Relaxed structures: amorphous In71Ga16Zn13 oxide

A learned potential made each cell by melting and quenching, and DFT then relaxed it at 0 K.

A cell of the glass, with its volume free (Ga7In29O59Zn5), relaxed in r2SCAN+rVV10:
100
Lattice="10.8387 0 0 0 10.8387 0 0 0 10.8387" pbc="T T T"
O 9.87 4.77 0.175
O 6.821 4.094 0.309
O 6.382 9.396 0.355
In 1.875 0.832 0.454
O 0.955 7.412 0.453
O 8.82 1.192 0.729
O 3.66 7.433 0.91
In 5.036 3.162 1.007
O 0.676 10.09 1.019
O 3.489 10.181 1.093
In 9.855 2.927 1.282
In 7.887 5.46 1.389
O 3.2 2.011 1.485
Zn 0.165 5.93 1.45
O 9.053 9.031 1.619
In 2.241 8.679 2.027
O 5.999 1.652 2.114
Ga 4.465 6.223 2.069
O 6.278 6.62 2.14
In 9.904 0.047 2.198
O 4.023 4.473 2.248
In 6.991 8.555 2.151
In 4.393 0.43 2.721
O 8.492 3.743 2.707
O 9.386 6.266 2.655
O 0.207 1.942 2.816
O 0.923 4.796 2.815
In 2.283 3.201 2.982
Zn 9.745 8.08 3.27
O 0.824 7.865 3.394
O 3.574 7.056 3.474
O 5.726 9.683 3.504
O 8.471 0.674 3.672
In 7.172 2.414 3.78
O 2.949 9.875 3.871
O 8.027 8.601 4.033
O 10.826 10.298 4.097
O 3.54 1.781 4.155
In 9.438 4.864 4.314
In 1.855 6.122 4.267
Ga 7.288 10.349 4.572
O 6.064 3.886 4.684
In 10.282 1.322 4.841
In 4.341 8.438 4.793
O 2.617 4.24 4.969
Ga 0.869 9.021 5.08
O 6.342 0.997 5.257
O 9.08 2.975 5.363
In 2.918 0.367 5.602
In 4.376 3.181 5.574
O 0.232 5.515 5.608
O 8.089 5.705 5.598
O 2.136 7.733 5.726
O 1.231 1.889 5.89
In 7.751 7.645 5.924
O 5.608 7.191 6.026
O 10.197 8.263 6.07
Zn 6.348 5.13 6.209
O 7.532 9.714 6.373
In 1.124 3.891 6.505
O 4.272 9.64 6.534
O 1.411 10.205 6.666
O 4.206 1.474 6.923
O 9.666 0.675 6.968
In 5.933 0.063 7.193
O 4.785 4.458 7.199
In 0.75 7.097 7.246
In 8.525 2.585 7.392
In 9.352 9.54 7.59
In 0.635 1.206 7.84
In 4.575 7.708 7.832
O 8.191 7.588 8.048
O 10.52 3.065 8.058
O 7.689 4.377 8.126
O 2.344 3.533 8.188
O 2.681 6.636 8.187
O 7.154 1.355 8.387
Zn 2.054 9.564 8.374
O 0.007 5.722 8.538
Ga 3.654 4.956 8.723
O 0.236 8.794 8.74
O 5.833 9.177 8.742
In 3.82 1.927 8.862
In 8.884 5.798 9.019
O 2.135 0.624 9.162
O 5.113 6.217 9.239
Zn 6.211 4.571 9.346
O 3.298 8.738 9.517
Ga 7.297 8.386 9.615
O 8.604 9.811 9.611
In 0.792 4.135 9.698
O 4.574 3.521 9.818
O 5.071 0.663 10.04
Ga 2.582 7.02 10.257
In 7.255 0.597 10.38
O 2.482 5.171 10.355
Ga 4.637 9.702 10.452
O 8.233 7.054 10.628
In 10.215 8.722 10.695
O 0.605 2.406 10.819

A cell of the glass, with its volume free (Ga6In30O60Zn6), relaxed in r2SCAN+rVV10:
102
Lattice="10.8981 0 0 0 10.8981 0 0 0 10.8981" pbc="T T T"
In 5.296 10.053 0.003
O 2.131 3.462 0.066
In 8.889 3.935 0.051
O 10.483 5.266 0.236
O 8.409 8.083 0.332
O 1.235 0.782 0.392
In 2.699 8.056 0.357
In 8.545 0.799 0.45
Zn 10.114 7.1 0.585
Ga 0.22 10.111 0.745
O 5.475 6.693 1.128
In 5.686 2.711 1.191
In 3.427 5.099 1.15
O 3.777 9.561 1.283
O 9.69 2.449 1.449
In 0.866 2.681 1.531
O 7.393 3.966 1.517
O 9.48 10.193 1.717
O 7.082 1.29 1.96
O 6.405 9.553 1.992
Ga 8.197 8.778 2.095
O 2.949 6.986 2.215
O 1.261 9.68 2.27
O 10.592 7.492 2.374
O 4.385 1.418 2.51
O 4.745 4.14 2.562
O 1.953 4.357 2.587
In 6.511 5.429 2.688
In 4.781 8.082 2.66
In 2.793 0.006 2.765
O 7.779 7.082 2.9
Ga 5.852 0.246 3.007
Zn 8.364 2.525 2.985
O 1.563 1.692 3.234
In 1.169 6.341 3.36
In 10.696 9.214 3.695
In 3.25 2.989 3.827
O 4.427 9.852 3.777
O 8.572 9.322 4.054
O 7.557 4.069 4.22
O 9.13 1.364 4.322
O 5.53 6.744 4.255
O 10.739 5.165 4.432
O 6.321 0.85 4.738
In 7.457 7.727 4.877
O 0.759 7.846 4.888
In 0.152 1.877 5.011
Ga 9.067 4.832 5.052
O 0.447 10.654 5.125
O 3.449 1.135 5.339
O 2.535 5.965 5.299
O 1.748 3.209 5.526
O 4.686 3.625 5.455
In 8.115 10.833 5.541
In 4.495 5.672 5.663
In 6.648 2.861 5.758
In 4.759 10.493 5.754
O 9.799 3.403 5.973
O 8.473 6.347 5.969
Zn 2.184 7.889 6.044
O 6.477 9.124 6.046
In 0.89 4.98 6.318
O 3.653 8.862 6.692
Ga 10.835 10.371 6.844
In 3.199 2.494 6.87
O 7.626 1.467 7.048
O 9.118 9.764 7.105
O 10.753 1.291 7.323
O 7.469 4.18 7.357
O 4.946 6.103 7.704
O 1.669 6.916 7.783
In 5.404 8.385 7.832
In 9.209 2.799 7.862
O 5.129 10.642 7.888
O 10.454 5.008 7.958
In 8.628 6.128 8.035
O 5.021 2.74 8.105
O 1.143 9.756 8.123
O 2.46 4.131 8.172
Zn 3.149 10.147 8.296
O 2.598 1.18 8.527
Zn 3.202 5.99 8.554
In 6.378 1.177 8.759
In 6.01 4.494 8.838
O 7.084 7.717 8.789
Ga 0.688 8.075 8.792
O 9.852 7.594 8.88
In 8.596 9.219 9.181
In 0.609 1.066 9.294
O 10.463 2.892 9.608
In 0.872 4.647 9.614
O 4.068 8.804 9.606
In 3.555 2.551 9.792
O 7.683 5.347 9.83
O 7.812 2.34 9.88
O 9.946 10.685 10.037
O 7.15 10.496 10.055
O 2.542 6.137 10.376
O 5.021 1.246 10.596
O 4.848 4.091 10.588
O 0.781 8.516 10.648
Zn 6.906 6.946 10.737

A cell of the glass, with its volume free (Ga7In29O59Zn5), relaxed in r2SCAN+rVV10:
100
Lattice="10.873 0 0 0 10.873 0 0 0 10.873" pbc="T T T"
In 4.879 10.743 -0.001
In 9.143 4.693 0.176
O 5.495 4.432 0.334
In 4.04 6.081 0.279
Ga 9.216 9.486 0.458
O 2.802 10.539 0.507
O 2.32 7.287 0.607
Zn 1.565 9.019 0.607
In 1.541 3.285 0.706
O 8.382 0.221 0.922
O 3.518 2.359 0.886
O 9.077 2.694 1.01
O 5.564 7.23 1.115
O 8.203 8.128 1.191
O 10.811 9.904 1.325
O 5.783 10.08 1.729
Zn 10.313 1.11 1.779
O 8.49 5.239 2.064
Zn 2.76 0.808 2.226
In 4.867 3.521 2.153
O 1.138 1.948 2.319
O 3.516 5.295 2.322
In 1.752 6.531 2.437
In 7.036 6.848 2.541
O 0.72 4.695 2.712
In 7.416 0.134 2.806
O 6.394 2.185 2.865
In 8.19 3.206 2.877
O 10.87 7.429 2.998
Zn 10.488 9.254 3.26
Ga 4.959 9.52 3.285
O 3.224 10.076 3.328
O 9.128 1.369 3.443
O 6.04 5.028 3.456
O 3.647 2.401 3.592
In 9.89 5.754 3.693
In 1.789 3.362 3.905
O 5.638 7.924 3.897
O 8.682 9.691 3.925
In 4.361 6.195 4.131
O 2.611 7.424 4.311
O 8.126 6.787 4.413
O 5.981 10.715 4.377
O 0.578 10.428 4.482
O 8.859 4.039 4.617
In 5.189 1.679 4.803
O 2.918 4.763 5.205
In 2.337 9.559 5.167
In 9.86 0.601 5.279
O 0.589 2.483 5.377
In 7.132 5.105 5.387
In 7.826 8.621 5.457
O 10.797 5.408 5.58
O 3.452 0.584 5.93
O 5.926 3.307 5.884
In 1.623 6.431 5.926
O 5.316 6.056 6.11
Ga 10.059 3.748 6.195
O 1.189 8.418 6.593
O 9.189 2.057 6.706
O 9.218 9.899 6.737
In 1.977 1.827 6.789
O 6.376 9.373 6.751
In 4.202 4.457 6.913
O 8.398 4.62 7.135
O 3.826 8.784 7.137
O 7.741 7.287 7.2
In 4.714 10.646 7.44
O 6.358 0.993 7.477
In 5.574 7.596 7.503
In 7.305 2.776 7.65
O 2.653 6.167 7.781
O 0.883 0.469 7.919
O 3.057 3.096 7.93
O 0.195 3.663 7.866
In 10.592 8.922 8.049
Ga 8.866 6.175 8.09
In 7.675 10.328 8.221
Zn 2.449 8.107 8.254
O 10.593 6.714 8.374
O 5.578 3.913 8.455
In 10.375 1.898 8.708
In 1.23 5.145 8.947
O 3.693 0.649 9.106
O 8.59 1.077 9.204
O 5.418 6.586 9.339
O 1.375 9.226 9.437
O 8.999 9.112 9.512
O 5.993 9.535 9.468
Ga 1.923 0.222 9.67
O 7.869 3.53 9.718
Ga 6.482 4.927 9.72
In 4.256 2.814 9.789
O 8.02 6.112 9.833
O 0.833 1.628 10.342
O 2.841 4.531 10.252
In 6.834 7.909 10.485
O 5.963 1.622 10.588
Ga 7.799 1.79 10.739
O 0.232 4.676 10.703

A cell of the glass, with its volume free (Ga7In29O59Zn5), relaxed in r2SCAN+rVV10:
100
Lattice="10.7946 0 0 0 10.7946 0 0 0 10.7946" pbc="T T T"
O 4.492 4.154 0.024
O 1.461 7.135 0.232
In 8.835 8.217 0.217
In 2.779 8.751 0.177
O 4.639 1.397 0.288
Ga 0.063 0.461 0.47
In 5.007 6.041 0.567
In 6.292 10.411 0.632
O 9.703 6.254 0.806
O 1.786 10.488 0.996
In 0.334 3.431 1.24
In 5.871 2.881 1.281
In 8.167 5.055 1.323
O 4.235 7.754 1.319
O 2.289 2.748 1.402
O 7.232 8.845 1.763
O 10.053 8.833 1.835
In 3.332 0.946 1.988
O 6.276 4.895 2.036
In 0.474 7.011 2.078
O 10.406 1.063 2.201
O 7.332 1.623 2.347
O 9.377 3.698 2.324
O 5.076 10.479 2.414
O 1.009 4.945 2.663
Zn 5.434 8.43 2.709
Zn 0.609 10.097 2.868
O 4.578 2.483 2.999
In 2.94 3.945 3.089
Ga 9.039 1.997 3.187
O 4.106 5.605 3.309
O 1.65 8.238 3.349
In 8.487 8.52 3.408
O 2.13 0.452 3.714
O 9.798 6.885 3.807
In 6.303 0.68 3.881
O 6.658 7.111 3.946
In 6.084 5.062 4.117
In 10.178 4.848 4.176
In 3.106 7.027 4.397
O 4.403 8.71 4.417
O 10.119 9.756 4.376
O 10.333 2.694 4.609
O 8.012 4.379 4.55
Zn 1.224 1.841 4.76
O 7.258 9.64 4.832
O 8.137 1.425 4.899
O 2.37 3.441 5.077
In 0.354 7.998 5.141
O 1.377 6.107 5.199
In 3.177 10.199 5.2
O 5.002 0.709 5.531
O 5.345 3.976 5.728
In 6.026 8.037 5.715
In 9.025 10.509 5.957
In 8.587 3.199 6.133
In 3.961 2.551 6.232
O 2.047 8.759 6.19
O 9.981 4.95 6.349
O 4.238 6.704 6.259
O 2.434 1.045 6.373
O 9.78 8.377 6.7
In 1.446 4.718 6.762
Ga 5.86 0.047 7.074
O 5.106 9.179 7.32
O 7.623 0.005 7.446
O 10.656 0.14 7.423
In 9.11 6.524 7.436
O 7.027 6.986 7.355
In 5.056 5.221 7.485
O 0.695 2.988 7.724
Ga 1.285 1.24 7.8
O 3.337 3.957 7.834
In 3.013 7.676 7.756
O 8.777 2.387 8.036
O 6.762 4.225 8.005
O 1.346 6.359 8.129
O 5.117 1.392 8.169
In 0.204 9.093 8.391
In 6.885 2.442 9.029
Ga 10.164 3.252 9.004
In 6.042 8.087 9.004
O 2.191 9.181 8.974
O 9.523 5.01 9.07
O 4.464 6.701 9.082
Zn 8.525 0.033 9.174
O 9.894 7.52 9.239
O 2.419 1.387 9.296
Zn 7.59 5.201 9.428
Ga 4.054 0.559 9.521
Ga 0.364 6.153 9.803
In 2.802 3.431 9.918
O 7.448 9.243 9.855
O 4.634 9.691 10.103
O 10.071 10.093 10.093
O 0.98 4.404 10.233
O 7.344 1.008 10.362
O 10.508 2.114 10.448
O 6.95 6.606 10.556
O 7.398 3.67 10.72

A cell of the glass, with its volume free (Ga6In30O60Zn6), relaxed in r2SCAN+rVV10:
102
Lattice="10.9047 0 0 0 10.9047 0 0 0 10.9047" pbc="T T T"
O 4.501 9.101 0.117
In 5.637 0.051 0.168
O 1.384 8.399 0.227
O 0.774 6.013 0.409
O 9.655 9.722 0.429
O 1.271 0.244 0.648
O 7.242 1.52 0.574
Zn 2.201 4.436 0.573
O 5.502 4.064 0.714
O 0.344 3.593 0.785
Ga 8.868 0.501 1.016
O 2.969 2.659 1.04
O 3.382 6.082 0.993
In 9.838 5.292 1.077
In 7.943 8.339 1.235
Ga 0.462 9.638 1.259
In 5.341 6.042 1.62
Ga 1.96 7.119 1.591
In 1.027 1.912 1.8
In 6.902 3.231 1.905
O 4.85 0.142 2.074
O 8.848 6.714 2.273
O 5.985 7.981 2.311
Ga 4.388 9.186 2.267
O 7.884 10.267 2.344
O 9.983 1.044 2.418
O 8.776 3.9 2.424
O 2.729 8.488 2.645
In 3.935 2.179 2.783
O 10.861 9.206 2.958
O 1.162 6.328 3.13
O 6.25 5.107 3.222
O 5.895 2.269 3.413
O 0.733 2.992 3.621
O 3.303 4.023 3.711
In 6.409 0.261 3.824
O 2.601 1.016 3.915
In 9.568 2.529 3.892
In 8.261 5.492 3.86
In 9.406 10.325 4.046
O 4.884 9.536 4.142
Zn 6.316 8.091 4.343
In 0.937 7.99 4.384
In 1.491 4.841 4.561
O 8.179 1.184 4.804
In 4.711 4.927 4.8
O 7.476 9.597 4.989
O 9.056 4.073 5.148
O 10.637 0.965 5.243
Ga 1.391 1.806 5.171
O 7.767 6.908 5.275
In 3.525 10.525 5.309
O 5.207 6.873 5.445
O 10.851 6.298 5.622
O 10.388 9.12 5.584
O 5.339 0.737 5.827
O 2.33 8.719 5.87
O 1.056 3.427 6.146
O 6.207 4.286 6.057
O 2.963 5.482 6.21
O 2.131 0.6 6.507
Ga 6.681 6.024 6.615
In 9.287 7.631 6.575
In 9.24 1.216 6.793
In 10.069 4.644 6.836
In 6.557 10.163 6.813
In 3.749 7.411 6.905
In 5.858 2.486 7.025
In 0.856 9.807 7.142
O 8.375 5.836 7.593
O 4.852 9.215 7.624
O 3.922 2.702 7.681
In 2.321 4.028 7.745
O 7.326 1.057 7.784
O 7.755 8.707 7.802
O 9.421 2.934 7.966
O 5.639 6.502 8.103
O 10.675 8.118 8.218
O 10.11 10.759 8.157
Zn 3 1.036 8.349
O 0.478 5.032 8.496
O 6.411 3.584 8.939
O 2.878 7.398 8.885
O 1.952 10.317 8.873
O 1.447 2.262 8.986
In 5.906 8.35 9.27
In 9.126 9.166 9.346
In 0.877 6.904 9.448
In 7.936 2.306 9.538
In 7.459 5.59 9.506
O 4.65 1.059 9.618
Zn 0.531 0.581 9.69
In 10.718 3.329 9.69
O 3.137 4.559 9.652
Zn 4.105 6.202 9.862
In 4.538 3.068 10.028
Zn 2.87 9.22 10.076
O 9.664 1.423 10.401
O 8.791 4.257 10.423
O 8.677 7.232 10.388
O 7.157 9.63 10.405
O 5.934 6.624 10.597

A cell of the glass, with its volume free (Ga7In29O59Zn5), relaxed in r2SCAN+rVV10:
100
Lattice="10.8557 0 0 0 10.8557 0 0 0 10.8557" pbc="T T T"
O 7.179 5.371 0.015
O 6.103 2.753 0.22
Ga 5.617 6.262 0.192
O 5.293 0.18 0.328
O 2.831 2.448 0.475
O 6.287 8.004 0.462
O 9.525 3.941 0.629
O 1.463 5.521 0.619
O 9.287 6.788 0.726
O 0.53 1.276 1.101
O 4.479 5.238 1.366
In 2.596 7.121 1.422
O 9.864 9.661 1.459
O 8.449 1.157 1.718
In 6.28 1.314 1.794
In 8.29 5.186 1.861
O 4.142 8.481 1.869
In 10.122 2.597 2.035
Ga 2.917 1.929 2.228
In 0.945 10.31 2.232
O 2.878 0.089 2.322
O 1.056 8.209 2.345
In 9.851 7.707 2.487
O 4.69 2.492 2.689
Ga 5.481 4.304 2.65
In 6.129 8.199 2.72
O 7.224 3.493 2.829
O 6.595 6.095 2.806
O 5.905 10.475 3.201
In 8.93 10.507 3.195
O 9.77 5.765 3.285
O 2.554 6.329 3.38
O 8.09 8.56 3.466
O 2.221 2.586 3.802
In 3.813 9.706 3.759
O 0.022 0.197 3.966
O 10.101 2.961 4.027
Ga 1.314 7.465 4.234
O 4.962 4.651 4.48
O 4.969 8.069 4.602
O 10.479 8.291 4.569
O 8.006 0.564 4.67
Zn 6.855 5.546 4.664
In 4.109 2.609 4.816
In 8.1 2.613 4.778
O 2.222 8.958 4.858
Zn 0.817 1.904 5.02
In 3.79 6.337 5.009
Ga 6.198 0.163 5.057
In 10.363 4.932 5.102
O 4.286 0.224 5.334
O 6.088 2.118 5.332
O 8.231 4.508 5.588
O 1.328 6.134 5.659
In 8.637 8.293 5.668
O 7.077 6.937 5.945
In 0.578 9.86 5.893
O 0.339 3.435 6.437
O 6.812 9.753 6.367
O 1.489 0.718 6.527
O 9.726 6.51 6.578
O 3.498 2.656 6.738
O 8.381 1.923 6.911
O 9.567 9.718 6.883
O 4.212 6.446 7.048
In 5.684 8.107 7.081
Zn 6.344 2.53 7.216
In 3.509 0.462 7.299
Ga 0.533 6.754 7.351
In 8.01 5.618 7.476
O 1.455 8.385 7.551
In 2.063 3.737 7.709
In 7.953 0.022 7.814
In 9.988 2.645 8.031
O 5.631 0.985 8.114
O 6.581 4.158 8.175
Zn 4.913 5.101 8.315
O 4.365 9.079 8.417
O 1.446 5.602 8.522
Zn 3.121 7.466 8.545
O 6.98 7.126 8.553
O 9.288 4.538 8.823
O 3.806 3.635 9.08
O 0.852 2.851 9.241
O 10.266 7.369 9.21
O 2.969 0.601 9.348
In 0.718 8.969 9.418
O 8.687 1.726 9.491
O 8.177 9.81 9.618
O 0.235 0.034 9.7
O 4.221 6.262 9.833
In 4.707 1.745 9.884
In 7.715 3.532 10.033
In 8.17 7.794 10.092
Ga 1.496 1.404 10.215
In 10.649 5.479 10.218
O 2.46 8.373 10.454
In 4.464 9.286 10.613
In 9.295 0.236 10.806
In 3.077 4.487 10.781
